Relaxed surfaces of MgZn7Co16S32 (P-43m)

Miller indices refer to the conventional cell with roughly a = 9.6 Å. A slab's termination, or an adsorbate's site, needn't be the most stable one. Unless it was free, the lattice is the bulk crystal's, which may come from another functional.

A (100) slab (32 Co, 2 Mg, 64 S and 14 Zn atoms), relaxed in r2SCAN with the first 58 atoms held:
112
Lattice="9.6042 0 0 0 9.6042 0 0 0 33.5284" pbc="T T F"
Zn 4.802 0 11.962
Zn 0 4.802 11.962
S 8.548 1.057 13.028
S 5.861 3.743 13.021
S 3.743 5.861 13.021
S 1.057 8.548 13.028
Co 1.211 1.211 13.15
Co 3.605 3.605 13.159
Co 5.999 5.999 13.159
Co 8.394 8.394 13.15
S 3.47 1.349 13.294
S 1.349 3.47 13.294
S 8.256 6.134 13.294
S 6.134 8.256 13.294
Zn 7.204 2.4 14.364
Zn 2.4 7.204 14.364
S 1.378 1.378 15.386
S 3.47 3.47 15.416
S 6.134 6.134 15.416
S 8.226 8.226 15.386
Co 3.614 1.211 15.554
Co 1.211 3.614 15.554
Co 8.394 5.99 15.554
Co 5.99 8.394 15.554
S 5.868 1.057 15.708
S 8.548 3.736 15.708
S 1.057 5.868 15.708
S 3.736 8.548 15.708
Mg 0 0 16.764
Zn 4.802 4.802 16.764
S 3.736 1.057 17.821
S 1.057 3.736 17.821
S 8.548 5.868 17.821
S 5.868 8.548 17.821
Co 5.99 1.211 17.975
Co 8.394 3.614 17.975
Co 1.211 5.99 17.975
Co 3.614 8.394 17.975
S 8.226 1.378 18.142
S 6.134 3.47 18.113
S 3.47 6.134 18.113
S 1.378 8.226 18.142
Zn 2.4 2.4 19.165
Zn 7.204 7.204 19.165
S 6.134 1.349 20.234
S 8.256 3.47 20.234
S 1.349 6.134 20.234
S 3.47 8.256 20.234
Co 8.394 1.211 20.378
Co 5.999 3.605 20.37
Co 3.605 5.999 20.37
Co 1.211 8.394 20.378
S 1.057 1.057 20.5
S 3.743 3.743 20.507
S 5.861 5.861 20.507
S 8.548 8.548 20.5
Zn 4.802 0 21.566
Zn 0 4.802 21.566
S 3.747 0.984 8.278
S 8.054 1.55 8.312
S 0.984 3.747 8.278
S 8.621 5.857 8.278
S 1.55 8.054 8.312
S 5.857 8.621 8.278
Co 5.911 1.259 8.545
S 6.057 3.548 8.512
Co 8.345 3.693 8.545
Co 1.259 5.911 8.545
S 3.548 6.057 8.512
Co 3.693 8.345 8.545
Mg 0 0 8.82
Zn 2.452 2.452 9.449
Zn 7.152 7.152 9.449
S 6.131 1.395 10.662
S 8.209 3.473 10.662
S 1.395 6.131 10.662
S 3.473 8.209 10.662
S 1.083 1.083 10.849
Co 8.341 1.263 10.788
Co 5.995 3.609 10.795
Co 3.609 5.995 10.795
Co 1.263 8.341 10.788
S 8.521 8.521 10.849
S 3.744 3.744 10.91
S 5.861 5.861 10.91
S 8.551 1.053 22.623
S 1.053 8.551 22.623
Co 1.204 1.204 22.733
Co 3.56 3.56 22.738
S 5.886 3.719 22.663
S 3.719 5.886 22.663
Co 6.044 6.044 22.738
Co 8.401 8.401 22.733
S 3.419 1.346 22.858
S 1.346 3.419 22.858
S 8.258 6.185 22.858
S 6.185 8.258 22.858
Zn 7.258 2.346 24.066
Zn 2.346 7.258 24.066
Zn 4.802 4.802 24.778
Co 3.59 1.151 24.971
S 1.308 1.308 25.018
Co 1.151 3.59 24.971
Co 8.453 6.014 24.971
S 8.296 8.296 25.018
Co 6.014 8.453 24.971
S 5.812 1.02 25.233
S 8.584 3.793 25.233
S 1.02 5.812 25.233
S 3.793 8.584 25.233
S 3.32 3.32 25.268
S 6.284 6.284 25.268

A (100) slab (32 Co, 2 Mg, 64 S and 14 Zn atoms), relaxed in r2SCAN:
112
Lattice="9.6042 0 0 0 9.6042 0 0 0 33.5284" pbc="T T F"
S 3.332 1.488 8.215
S 6.272 8.116 8.215
S 8.586 1.009 8.285
S 5.817 3.78 8.289
S 3.788 5.824 8.289
S 1.018 8.595 8.285
Co 1.161 1.226 8.521
S 1.316 3.51 8.5
Co 3.596 3.655 8.548
Co 6.008 5.949 8.548
S 8.288 6.094 8.5
Co 8.443 8.378 8.521
Zn 4.802 0 8.748
Zn 7.265 2.458 9.461
Zn 2.339 7.146 9.461
S 1.397 1.433 10.621
S 8.207 8.171 10.621
S 3.437 3.476 10.66
S 6.167 6.128 10.66
Co 3.586 1.263 10.767
Co 1.222 3.621 10.795
Co 8.382 5.984 10.795
Co 6.019 8.341 10.767
S 5.9 1.077 10.858
S 8.558 3.735 10.923
S 1.046 5.87 10.923
S 3.704 8.527 10.858
Mg 0 0 11.919
Zn 4.802 4.802 11.978
S 3.739 1.062 12.996
S 1.053 3.747 13.047
S 8.552 5.857 13.047
S 5.865 8.542 12.996
Co 5.989 1.203 13.164
Co 8.394 3.606 13.182
Co 1.21 5.998 13.182
Co 3.615 8.401 13.164
S 8.231 1.366 13.334
S 6.138 3.462 13.312
S 3.467 6.143 13.312
S 1.373 8.238 13.334
Zn 2.395 2.407 14.366
Zn 7.209 7.197 14.366
S 6.134 1.344 15.419
S 8.255 3.464 15.443
S 1.35 6.14 15.443
S 3.471 8.261 15.419
Co 8.393 1.206 15.574
Co 5.998 3.601 15.567
Co 3.606 6.003 15.567
Co 1.211 8.398 15.574
S 1.056 1.057 15.698
S 3.743 3.745 15.704
S 5.861 5.859 15.704
S 8.549 8.547 15.698
Zn 4.802 0 16.761
Zn 0 4.802 16.767
S 8.547 1.056 17.83
S 5.859 3.743 17.825
S 3.745 5.861 17.825
S 1.057 8.549 17.83
Co 1.206 1.211 17.955
Co 3.601 3.606 17.962
Co 6.003 5.998 17.962
Co 8.398 8.393 17.955
S 3.464 1.35 18.085
S 1.344 3.471 18.109
S 8.261 6.134 18.109
S 6.14 8.255 18.085
Zn 7.197 2.395 19.163
Zn 2.407 7.209 19.163
S 1.366 1.373 20.194
S 3.462 3.467 20.216
S 6.143 6.138 20.216
S 8.238 8.231 20.194
Co 3.606 1.21 20.347
Co 5.998 8.394 20.347
Co 1.203 3.615 20.364
Co 8.401 5.989 20.364
S 5.857 1.053 20.481
S 8.542 3.739 20.532
S 1.062 5.865 20.532
S 3.747 8.552 20.481
Mg 0 0 21.61
Zn 4.802 4.802 21.55
S 3.735 1.046 22.606
S 5.87 8.558 22.606
Co 5.984 1.222 22.733
S 1.077 3.704 22.671
S 8.527 5.9 22.671
Co 3.621 8.382 22.733
Co 8.341 3.586 22.761
Co 1.263 6.019 22.761
S 8.171 1.397 22.907
S 6.128 3.437 22.868
S 3.476 6.167 22.868
S 1.433 8.207 22.907
Zn 2.458 2.339 24.068
Zn 7.146 7.265 24.068
Zn 0 4.802 24.781
Co 8.378 1.161 25.007
S 6.094 1.316 25.028
Co 5.949 3.596 24.981
Co 3.655 6.008 24.981
S 3.51 8.288 25.028
Co 1.226 8.443 25.007
S 1.009 1.018 25.244
S 3.78 3.788 25.24
S 5.824 5.817 25.24
S 8.595 8.586 25.244
S 8.116 3.332 25.313
S 1.488 6.272 25.313

A (100) slab (32 Co, 2 Mg, 64 S and 14 Zn atoms), relaxed in r2SCAN with the first 56 atoms held:
112
Lattice="9.6042 0 0 0 9.6042 0 0 0 32.5057" pbc="T T F"
S 6.134 1.349 12.008
S 8.256 3.47 12.008
S 1.349 6.134 12.008
S 3.47 8.256 12.008
Co 5.999 3.605 12.143
Co 3.605 5.999 12.143
Co 8.394 1.211 12.152
Co 1.211 8.394 12.152
S 1.057 1.057 12.274
S 3.743 3.743 12.281
S 5.861 5.861 12.281
S 8.548 8.548 12.274
Zn 4.802 0 13.34
Zn 0 4.802 13.34
S 8.548 1.057 14.406
S 5.861 3.743 14.399
S 3.743 5.861 14.399
S 1.057 8.548 14.406
Co 1.211 1.211 14.528
Co 3.605 3.605 14.536
Co 5.999 5.999 14.536
Co 8.394 8.394 14.528
S 3.47 1.349 14.672
S 1.349 3.47 14.672
S 8.256 6.134 14.672
S 6.134 8.256 14.672
Zn 7.204 2.4 15.741
Zn 2.4 7.204 15.741
S 1.378 1.378 16.764
S 3.47 3.47 16.793
S 6.134 6.134 16.793
S 8.226 8.226 16.764
Co 3.614 1.211 16.931
Co 1.211 3.614 16.931
Co 8.394 5.99 16.931
Co 5.99 8.394 16.931
S 5.868 1.057 17.085
S 8.548 3.736 17.085
S 1.057 5.868 17.085
S 3.736 8.548 17.085
Mg 0 0 18.142
Zn 4.802 4.802 18.142
S 3.736 1.057 19.198
S 1.057 3.736 19.198
S 8.548 5.868 19.198
S 5.868 8.548 19.198
Co 5.99 1.211 19.352
Co 8.394 3.614 19.352
Co 1.211 5.99 19.352
Co 3.614 8.394 19.352
S 8.226 1.378 19.52
S 6.134 3.47 19.49
S 3.47 6.134 19.49
S 1.378 8.226 19.52
Zn 2.4 2.4 20.542
Zn 7.204 7.204 20.542
S 1.469 1.469 7.125
S 8.135 8.135 7.125
S 3.446 3.446 7.232
S 6.158 6.158 7.232
S 5.868 1.022 7.485
Co 3.644 1.238 7.545
Co 1.238 3.644 7.545
S 8.583 3.737 7.485
S 1.022 5.868 7.485
Co 8.366 5.96 7.545
Co 5.96 8.366 7.545
S 3.737 8.583 7.485
Mg 0 0 8.315
Zn 4.802 4.802 8.478
S 3.762 1.044 9.65
S 1.044 3.762 9.65
S 8.56 5.842 9.65
S 5.842 8.56 9.65
Co 5.988 1.189 9.767
Co 8.416 3.616 9.767
Co 1.189 5.988 9.767
Co 3.616 8.416 9.767
S 8.255 1.349 9.894
S 6.139 3.465 9.883
S 3.465 6.139 9.883
S 1.349 8.255 9.894
Zn 2.4 2.4 10.947
Zn 7.204 7.204 10.947
S 6.131 1.344 21.634
S 8.26 3.474 21.634
S 1.344 6.131 21.634
S 3.474 8.26 21.634
Co 8.404 1.2 21.739
Co 5.988 3.616 21.728
Co 3.616 5.988 21.728
Co 1.2 8.404 21.739
S 1.052 1.052 21.827
S 3.746 3.746 21.827
S 5.858 5.858 21.827
S 8.552 8.552 21.827
Zn 4.802 0 23.035
Zn 0 4.802 23.035
Co 1.252 1.252 24.011
Co 3.55 3.55 24.009
Co 6.054 6.054 24.009
Co 8.352 8.352 24.011
S 8.635 0.969 24.071
S 5.77 3.834 24.062
S 3.834 5.77 24.062
S 0.969 8.635 24.071
S 3.428 1.374 24.319
S 1.374 3.428 24.319
S 8.23 6.176 24.319
S 6.176 8.23 24.319
Zn 7.202 2.402 24.617
Zn 2.402 7.202 24.617

A (110) slab (32 Co, 2 Mg, 64 S and 14 Zn atoms), relaxed in r2SCAN with the first 56 atoms held:
112
Lattice="9.6042 0 0 0 13.5824 0 0 0 26.4711" pbc="T T F"
Mg 0 0 10.572
S 5.868 1.494 10.572
Co 3.614 1.712 10.572
S 1.378 1.948 10.572
Zn 7.204 3.395 10.572
S 1.349 4.907 10.572
Co 3.605 5.099 10.572
S 5.861 5.293 10.572
Zn 0 6.791 10.572
S 5.861 8.289 10.572
Co 3.605 8.483 10.572
S 1.349 8.675 10.572
Zn 7.204 10.188 10.572
S 1.378 11.634 10.572
Co 3.614 11.87 10.572
S 5.868 12.088 10.572
S 3.736 0 12.066
S 3.47 3.407 12.072
S 3.743 6.791 12.07
S 3.47 10.175 12.072
Co 5.99 0 12.284
Co 1.211 3.412 12.271
Co 5.999 6.791 12.264
Co 1.211 10.171 12.271
S 8.226 0 12.52
S 8.548 3.389 12.467
S 8.256 6.791 12.456
S 8.548 10.193 12.467
Zn 2.4 0 13.966
S 6.134 1.5 13.979
Co 8.394 1.7 13.983
S 1.057 1.895 13.961
Zn 4.802 3.396 13.967
S 1.057 4.896 13.974
Co 8.394 5.092 13.951
S 6.134 5.291 13.956
Zn 2.4 6.791 13.968
S 6.134 8.291 13.956
Co 8.394 8.491 13.951
S 1.057 8.686 13.974
Zn 4.802 10.187 13.967
S 1.057 11.687 13.961
Co 8.394 11.883 13.983
S 6.134 12.082 13.979
S 8.226 6.791 15.414
S 8.256 0 15.479
S 8.548 3.402 15.468
S 8.548 10.18 15.468
Co 5.999 0 15.671
Co 1.211 3.38 15.663
Co 5.99 6.791 15.651
Co 1.211 10.203 15.663
S 3.743 0 15.865
S 3.47 3.384 15.863
S 3.736 6.791 15.869
S 3.47 10.198 15.863
S 6.228 1.521 7.117
S 0.955 1.887 7.145
S 0.959 4.913 7.133
S 6.256 5.281 7.139
S 6.256 8.301 7.139
S 0.959 8.669 7.133
S 0.955 11.696 7.145
S 6.228 12.062 7.117
Co 8.388 1.724 7.431
Co 8.388 11.858 7.431
Co 8.409 5.094 7.477
Co 8.409 8.488 7.477
Zn 1.966 0 7.696
Zn 5.24 3.404 7.702
Zn 1.969 6.791 7.707
Zn 5.24 10.179 7.702
S 8.193 0 8.618
S 8.578 3.392 8.697
S 8.241 6.791 8.7
S 8.578 10.19 8.697
Co 6.016 0 8.819
Co 1.179 3.413 8.843
Co 6.041 6.791 8.843
Co 1.179 10.17 8.843
S 3.743 0 9.079
S 3.461 3.408 9.074
S 3.758 6.791 9.073
S 3.461 10.175 9.074
S 5.838 1.529 17.331
Co 3.608 1.69 17.349
S 1.384 1.811 17.277
S 5.853 5.25 17.333
S 5.853 8.332 17.333
S 1.384 11.772 17.277
Co 3.608 11.893 17.349
S 5.838 12.053 17.331
S 1.365 4.851 17.375
Co 3.598 5.078 17.353
Co 3.598 8.504 17.353
S 1.365 8.732 17.375
Zn 9.466 0 17.462
Zn 7.37 3.381 17.525
Zn 7.37 10.202 17.525
Mg 9.371 6.791 17.664
Co 6.024 0 18.816
Co 1.204 3.252 18.807
Co 5.946 6.791 18.809
Co 1.204 10.33 18.807
S 3.826 0 18.919
S 3.407 3.395 18.908
S 3.731 6.791 18.874
S 3.407 10.187 18.908
S 8.128 0 19.275
S 8.74 3.005 19.292
S 8.74 10.577 19.292
S 7.906 6.791 19.528

A (110) slab (32 Co, 2 Mg, 64 S and 14 Zn atoms), relaxed in r2SCAN with the first 56 atoms held:
112
Lattice="9.6042 0 0 0 13.5824 0 0 0 26.4711" pbc="T T F"
Mg 0 0 10.572
S 5.868 1.494 10.572
Co 3.614 1.712 10.572
S 1.378 1.948 10.572
Zn 7.204 3.395 10.572
S 1.349 4.907 10.572
Co 3.605 5.099 10.572
S 5.861 5.293 10.572
Zn 0 6.791 10.572
S 5.861 8.289 10.572
Co 3.605 8.483 10.572
S 1.349 8.675 10.572
Zn 7.204 10.188 10.572
S 1.378 11.634 10.572
Co 3.614 11.87 10.572
S 5.868 12.088 10.572
S 3.736 0 12.066
S 3.47 3.407 12.072
S 3.743 6.791 12.07
S 3.47 10.175 12.072
Co 5.99 0 12.284
Co 1.211 3.412 12.271
Co 5.999 6.791 12.264
Co 1.211 10.171 12.271
S 8.226 0 12.52
S 8.548 3.389 12.467
S 8.256 6.791 12.456
S 8.548 10.193 12.467
Zn 2.4 0 13.966
S 6.134 1.5 13.979
Co 8.394 1.7 13.983
S 1.057 1.895 13.961
Zn 4.802 3.396 13.967
S 1.057 4.896 13.974
Co 8.394 5.092 13.951
S 6.134 5.291 13.956
Zn 2.4 6.791 13.968
S 6.134 8.291 13.956
Co 8.394 8.491 13.951
S 1.057 8.686 13.974
Zn 4.802 10.187 13.967
S 1.057 11.687 13.961
Co 8.394 11.883 13.983
S 6.134 12.082 13.979
S 8.226 6.791 15.414
S 8.256 0 15.479
S 8.548 3.402 15.468
S 8.548 10.18 15.468
Co 5.999 0 15.671
Co 1.211 3.38 15.663
Co 5.99 6.791 15.651
Co 1.211 10.203 15.663
S 3.743 0 15.865
S 3.47 3.384 15.863
S 3.736 6.791 15.869
S 3.47 10.198 15.863
S 6.227 1.522 7.116
S 0.955 1.887 7.145
S 0.961 4.913 7.132
S 6.252 5.283 7.138
S 6.252 8.3 7.138
S 0.961 8.669 7.132
S 0.955 11.696 7.145
S 6.227 12.061 7.116
Co 8.389 1.724 7.418
Co 8.389 11.858 7.418
Co 8.408 5.095 7.451
Co 8.408 8.487 7.451
Zn 1.968 0 7.697
Zn 5.238 3.405 7.704
Zn 1.971 6.791 7.71
Zn 5.238 10.178 7.704
S 8.188 0 8.618
S 8.584 3.398 8.694
S 8.232 6.791 8.696
S 8.584 10.184 8.694
Co 6.015 0 8.819
Co 1.18 3.413 8.843
Co 6.038 6.791 8.845
Co 1.18 10.169 8.843
S 3.743 0 9.078
S 3.461 3.408 9.075
S 3.758 6.791 9.074
S 3.461 10.175 9.075
S 5.843 1.535 17.331
S 1.367 1.835 17.312
S 1.376 4.888 17.336
Co 3.601 5.081 17.35
S 5.848 5.255 17.326
S 5.848 8.327 17.326
Co 3.601 8.501 17.35
S 1.376 8.694 17.336
S 1.367 11.748 17.312
S 5.843 12.048 17.331
Co 3.604 1.691 17.351
Co 3.604 11.891 17.351
Zn 9.435 0 17.52
Zn 7.368 3.388 17.522
Zn 7.368 10.194 17.522
Mg 9.361 6.791 17.657
Co 6.004 0 18.805
Co 1.213 3.344 18.801
Co 5.931 6.791 18.809
Co 1.213 10.238 18.801
S 3.794 0 18.909
S 3.424 3.39 18.907
S 3.725 6.791 18.883
S 3.424 10.193 18.907
S 8.056 0 19.302
S 8.764 3.313 19.292
S 8.764 10.27 19.292
S 7.89 6.791 19.525

A (210) slab (48 Co, 3 Mg, 96 S and 21 Zn atoms), relaxed in r2SCAN with the first 58 atoms held:
168
Lattice="9.6042 0 0 0 21.4756 0 0 0 27.2065" pbc="T T F"
Zn 7.204 7.516 11.455
Zn 2.4 18.254 11.456
S 3.736 3.823 11.799
S 8.548 14.565 11.807
S 1.349 8.95 11.933
S 6.134 19.681 11.919
Co 5.99 3.754 12.006
Co 3.605 9.132 11.994
Co 1.211 14.481 11.986
Co 8.394 19.872 11.978
S 5.861 9.317 12.055
S 1.057 20.05 12.061
S 8.226 3.679 12.23
S 3.47 14.423 12.176
Zn 4.802 0 12.529
Zn 0 10.738 12.529
S 8.226 17.797 12.828
S 3.47 7.053 12.882
S 1.057 1.426 12.998
S 5.861 12.159 13.003
Co 8.394 1.604 13.081
S 6.134 1.795 13.14
Co 1.211 6.994 13.073
Co 3.605 12.343 13.064
S 1.349 12.525 13.125
Co 5.99 17.722 13.053
S 8.548 6.911 13.251
S 3.736 17.653 13.259
Zn 2.4 3.222 13.602
Zn 7.204 13.96 13.603
S 3.743 10.264 13.95
S 8.548 20.995 13.951
S 6.134 4.641 14.088
Co 5.999 10.203 14.135
S 1.378 15.332 14.061
Co 3.614 15.556 14.135
Co 1.211 20.954 14.143
Co 8.394 4.829 14.156
S 1.057 5.021 14.196
S 5.868 15.763 14.204
S 8.256 10.142 14.317
S 3.47 20.887 14.331
Zn 4.802 6.443 14.677
Mg 0 17.18 14.677
S 8.256 2.743 15.037
S 3.47 13.474 15.022
S 5.868 18.598 15.149
Co 5.999 2.683 15.219
S 1.057 7.864 15.158
Co 8.394 8.057 15.198
Co 1.211 13.406 15.21
Co 3.614 18.805 15.218
S 6.134 8.245 15.265
S 1.378 19.029 15.293
S 3.743 2.621 15.403
S 8.548 13.366 15.403
Zn 2.4 9.664 15.751
Zn 7.204 20.401 15.75
S 8.755 1.438 7.453
S 6.232 6.668 7.536
S 3.911 12.4 7.519
S 1.371 17.448 7.58
S 5.653 18.034 7.586
Co 1.187 1.476 7.94
S 3.42 1.547 7.877
S 8.184 12.258 7.884
S 0.716 6.861 7.988
Co 5.943 12.236 7.977
Zn 6.916 16.389 8.033
Co 3.529 17.648 7.953
S 8.04 4.389 8.15
Co 8.307 6.493 8.287
S 3.399 15.598 8.549
Zn 5.147 8.296 8.581
Zn 0.321 19.126 8.574
S 0.965 10.008 8.665
S 5.774 20.849 8.754
S 3.77 4.784 8.947
Co 6.021 4.89 8.883
S 6.194 10.329 8.893
Co 8.408 10.257 8.914
S 8.596 15.398 8.944
Co 1.247 15.588 8.877
Co 3.62 21.038 8.92
S 1.415 21.085 8.904
Zn 2.452 11.716 9.137
Zn 7.287 1.073 9.165
S 8.509 8.153 9.694
S 3.73 18.921 9.663
S 1.392 2.498 9.806
Co 1.141 8.053 9.817
S 6.161 13.229 9.844
Co 5.948 18.86 9.798
Co 3.619 2.714 9.863
S 5.874 2.882 9.89
Co 8.385 13.381 9.88
S 1.082 13.57 9.874
S 3.434 7.981 10.017
S 8.234 18.743 10.003
Mg 9.422 4.382 10.131
Zn 4.725 15.038 10.346
S 3.455 0.653 10.78
S 8.25 11.354 10.764
S 5.833 5.703 10.887
Co 3.603 5.9 10.931
S 1.052 16.44 10.881
Co 8.406 16.636 10.9
S 6.114 16.828 10.928
Co 1.22 0.543 10.952
S 1.334 6.11 11.008
Co 6.009 11.265 10.953
S 8.55 0.49 11.106
S 3.742 11.204 11.098
S 8.567 5.975 16.096
S 3.725 16.7 16.101
Co 1.241 5.917 16.232
S 6.122 11.089 16.214
S 1.309 0.4 16.286
Co 3.631 0.556 16.295
S 5.871 0.738 16.316
Co 8.396 11.277 16.279
S 1.014 11.46 16.307
Co 5.989 16.615 16.27
S 3.475 5.798 16.427
S 8.201 16.467 16.478
Zn 9.51 2.212 16.912
Zn 4.724 12.829 16.869
S 8.218 9.194 17.184
S 3.461 19.939 17.228
Co 3.629 3.789 17.344
S 5.938 3.613 17.351
S 1.397 4.005 17.447
Co 5.953 9.139 17.367
S 1.025 14.257 17.351
Co 8.359 14.423 17.37
S 6.131 14.638 17.376
Co 1.116 19.815 17.421
S 3.746 9.035 17.505
S 8.491 19.626 17.478
Zn 7.317 5.545 18.047
Zn 2.442 16.078 18.036
S 1.482 6.961 18.177
Co 6.161 1.567 18.33
S 3.875 1.74 18.287
Co 3.628 6.925 18.264
Co 1.146 12.213 18.307
S 8.505 12.356 18.278
S 6.174 17.524 18.349
Co 8.387 17.562 18.306
S 5.775 7.168 18.503
S 0.953 17.808 18.466
S 3.325 12.379 18.615
Zn 5.215 19.587 18.63
Co 8.31 21.38 18.735
S 8.26 2.024 18.858
Zn 2.13 0.696 19.059
Co 1.2 5.183 19.244
Mg 9.389 8.397 19.189
Co 3.514 10.349 19.155
S 3.396 4.932 19.32
S 5.583 10.15 19.328
Co 5.914 15.618 19.256
S 8.157 15.574 19.368
S 1.297 10.337 19.613
S 0.625 20.731 19.552
S 6.35 21.231 19.648
S 3.874 15.502 19.702
S 8.818 5.915 19.818

A (111) slab (32 Co, 2 Mg, 64 S and 14 Zn atoms), relaxed in r2SCAN with the first 44 atoms held:
112
Lattice="13.5824 0 0 6.7912 11.7627 0 0 0 25.41" pbc="T T F"
S 6.791 3.921 11.008
S 13.582 3.908 11.077
S 10.175 9.809 11.077
S 16.989 9.809 11.077
S 1.498 0.865 11.233
S 5.297 0.87 11.237
S 8.285 0.87 11.237
S 12.084 0.865 11.233
S 3.402 4.152 11.237
S 10.18 4.152 11.237
S 4.896 6.74 11.237
S 8.686 6.74 11.237
S 11.687 6.748 11.226
S 15.477 6.748 11.226
S 6.791 10.033 11.233
S 13.582 10.03 11.226
Zn 3.396 1.961 12.008
Zn 10.186 1.961 12.008
Zn 6.791 7.841 12.008
Zn 13.582 7.842 12.006
Co 0 0 12.694
Co 10.203 5.891 12.705
Co 16.962 5.891 12.705
Co 13.582 11.744 12.705
Mg 6.791 3.921 13.394
Zn 13.582 3.921 13.394
Zn 10.187 9.802 13.394
Zn 16.978 9.802 13.394
S 6.791 1.671 14.189
S 13.582 1.732 14.154
S 4.843 5.046 14.189
S 8.74 5.046 14.189
S 11.698 5.022 14.172
S 15.466 5.022 14.172
S 10.198 7.62 14.172
S 16.966 7.62 14.172
S 8.291 10.897 14.154
S 12.082 10.883 14.172
S 15.082 10.883 14.172
S 18.874 10.897 14.154
S 3.402 1.964 14.331
S 10.18 1.964 14.331
S 6.791 7.834 14.331
S 13.582 7.842 14.332
Co 10.11 9.892 7.439
Co 17.055 9.892 7.439
Zn 6.791 7.781 8.292
S 11.637 8.97 8.538
S 15.528 8.97 8.538
Zn 3.395 2.101 8.569
Zn 10.187 2.101 8.569
S 5.324 3.052 8.579
S 8.258 3.052 8.579
S 12.12 3.05 8.615
S 15.045 3.05 8.615
S 13.582 5.625 8.582
S 6.791 5.653 8.605
S 8.669 8.946 8.648
S 18.496 8.946 8.648
S 10.19 5.882 8.743
S 16.975 5.882 8.743
S 10.175 11.586 8.679
S 16.99 11.586 8.679
S 13.582 11.761 8.749
S 13.582 0.004 8.761
Mg 13.582 7.818 9.288
Co 6.791 1.952 9.905
Co 13.582 1.953 9.933
Co 5.084 4.907 9.899
Co 8.498 4.907 9.899
Co 11.893 4.887 9.915
Co 15.272 4.887 9.915
Co 10.178 7.824 9.925
Co 16.987 7.824 9.925
Co 11.887 10.802 9.936
Co 15.278 10.802 9.936
Co 8.463 10.803 9.951
Co 18.702 10.803 9.951
Co 1.691 0.977 15.466
Co 5.098 0.959 15.483
Co 8.484 0.959 15.483
Co 11.892 0.977 15.466
Co 3.38 3.934 15.479
Co 10.203 3.934 15.479
Co 11.869 6.848 15.459
Co 15.295 6.848 15.459
Co 5.056 6.858 15.466
Co 8.526 6.858 15.466
Co 6.791 9.836 15.457
Co 13.582 9.827 15.469
S 13.582 0.005 16.63
S 10.201 5.888 16.653
S 16.964 5.888 16.653
S 6.791 6.084 16.74
S 13.582 6.076 16.745
S 13.582 11.749 16.658
S 3.387 0.232 16.771
S 10.195 0.232 16.771
S 1.924 2.825 16.793
S 4.868 2.835 16.782
S 8.714 2.835 16.782
S 11.658 2.825 16.793
Zn 13.582 3.79 16.836
S 5.288 8.713 16.77
S 8.294 8.713 16.77
S 12.078 8.701 16.776
S 15.086 8.701 16.776
Zn 6.791 3.804 16.871
Zn 10.189 9.864 17.098
Zn 16.976 9.864 17.098
Co 6.791 7.809 17.943
Co 13.582 7.799 17.951
